Relaxed structures from a DFT study of the reaction SiMe3Cl → SiMe3* + Cl* (dissociative adsorption) on bare α-Al2O3(0001)

They can include metastable forms and reference structures, such as a clean host or a free molecule. Learned potentials proposed many of the starting structures, and made any amorphous part.

A slab (Al56C3ClH9O84Si), relaxed in r2SCAN+rVV10 with the first 35 atoms held:
154
Lattice="12.5758 0 0 -6.2879 10.891 0 0 0 25" pbc="T T F"
Al 0.001 0 6
Al 8.085 1.556 6
Al 3.594 3.112 6
Al -0.897 4.668 6
Al 7.187 6.224 6
Al 2.696 7.78 6
Al -1.796 9.335 6
O 11.002 0.59 6.137
O 1.299 1.069 6.137
O 3.871 1.453 6.137
O 6.511 2.146 6.137
O 9.383 2.625 6.137
O -0.621 3.009 6.137
O 2.019 3.702 6.137
O 4.892 4.181 6.137
O 7.464 4.565 6.137
O -2.472 5.258 6.137
O 0.401 5.737 6.137
O 2.972 6.121 6.137
O 5.612 6.814 6.137
O -4.091 7.293 6.137
O -1.519 7.677 6.137
O 1.121 8.369 6.137
O 3.994 8.848 6.137
O 6.565 9.233 6.137
O -3.37 9.925 6.137
O -0.498 10.404 6.137
O 2.074 10.788 6.137
Al 5.39 1.038 7.002
Al 0.899 2.594 7.002
Al 8.984 4.149 7.002
Al 4.492 5.705 7.002
Al 0.001 7.261 7.002
Al -4.49 8.817 7.002
Al 3.594 10.373 7.002
Al 2.7 0.52 7.282
Al 10.787 2.081 7.281
Al 6.284 3.636 7.285
Al 1.796 5.184 7.285
Al -2.696 6.742 7.287
Al 5.393 8.29 7.286
Al 0.891 9.851 7.283
O 4.286 0.058 8.28
O 6.814 0.552 8.302
O 9.581 0.932 8.289
O -0.233 1.592 8.292
O 2.298 2.109 8.278
O 5.107 2.485 8.281
O 7.869 3.183 8.282
O 10.373 3.667 8.276
O 0.609 4.042 8.263
O 3.384 4.74 8.274
O 5.889 5.236 8.278
O 8.69 5.602 8.281
O -1.114 6.288 8.272
O 1.398 6.784 8.276
O 4.197 7.18 8.298
O 6.969 7.841 8.281
O -3.09 8.334 8.285
O -0.289 8.713 8.279
O 2.481 9.4 8.293
O 4.996 9.914 8.294
O -4.761 10.258 8.266
Al 8.079 1.597 9.166
Al 3.594 3.118 9.179
Al -0.898 4.67 9.16
Al 7.181 6.221 9.181
Al 2.666 7.764 9.199
Al -1.799 9.33 9.183
Al -6.227 10.865 9.172
Al 3.59 10.374 9.488
Al 5.379 1.025 9.595
Al 0.91 2.594 9.613
Al 8.985 4.163 9.609
Al 4.486 5.711 9.598
Al -0.013 7.255 9.592
Al -4.485 8.802 9.599
O -0.627 3.232 10.403
O 2.215 3.604 10.432
O 1.065 0.943 10.451
O 3.876 1.651 10.475
O 6.701 2.025 10.459
O 9.195 2.496 10.496
O 4.711 4.088 10.474
O 7.461 4.768 10.475
O -2.293 5.156 10.457
O 0.213 5.642 10.465
O 2.978 6.351 10.484
O 5.785 6.707 10.485
O 8.297 7.183 10.485
O -1.52 7.878 10.483
O 1.283 8.25 10.474
O 3.803 8.84 10.538
O 6.571 9.445 10.46
O -3.205 9.812 10.482
O -0.683 10.293 10.481
O 8.469 0.069 10.612
O 11.018 0.457 10.614
Al 10.861 2.158 11.416
Al 2.658 0.538 11.497
Al 6.268 3.641 11.477
Al 1.772 5.145 11.489
Al -2.7 6.719 11.483
Al 5.419 8.297 11.516
Al 0.863 9.812 11.528
Al -0.879 4.66 11.742
Al 0.003 0.031 11.819
Al 8.03 1.58 11.752
Al 3.54 3.098 11.763
Al 7.191 6.208 11.768
Al 2.668 7.751 11.811
Al -1.822 9.326 11.762
Al 3.585 10.332 12.062
O 10.522 3.553 12.541
O 6.903 0.457 12.576
O -0.4 1.588 12.581
O 2.396 2.011 12.571
O 5.093 2.696 12.612
O 7.684 3.083 12.631
O 0.617 4.191 12.556
O 3.185 4.634 12.617
O 6.063 5.109 12.635
O 8.703 5.777 12.639
O -1.311 6.165 12.632
O 1.546 6.647 12.643
O 4.215 7.346 12.622
O 6.8 7.734 12.641
O -2.929 8.208 12.63
O 2.291 9.309 12.601
O 5.143 9.787 12.58
O -4.777 10.466 12.646
O -2.227 10.845 12.633
O -0.308 8.894 12.651
Al 5.335 1.039 12.804
O 9.508 1.065 12.848
Al 4.484 5.69 12.796
Al -0.023 7.235 12.822
Al -4.492 8.814 12.82
Al 8.985 4.137 12.95
Al 0.889 2.605 13.239
Si 9.475 1.208 14.567
H 11.799 0.423 14.935
H 8.792 3.668 14.948
H 1.253 10.575 14.89
H -1.965 3.472 14.959
H 7.05 1.383 15.104
H 4.337 9.999 15.087
C 9.654 2.997 15.165
C 10.809 0.163 15.3
C 7.846 0.654 15.28
Cl 0.868 2.668 15.384
H 9.563 2.93 16.255
H 10.795 0.306 16.385
H 7.982 0.573 16.363
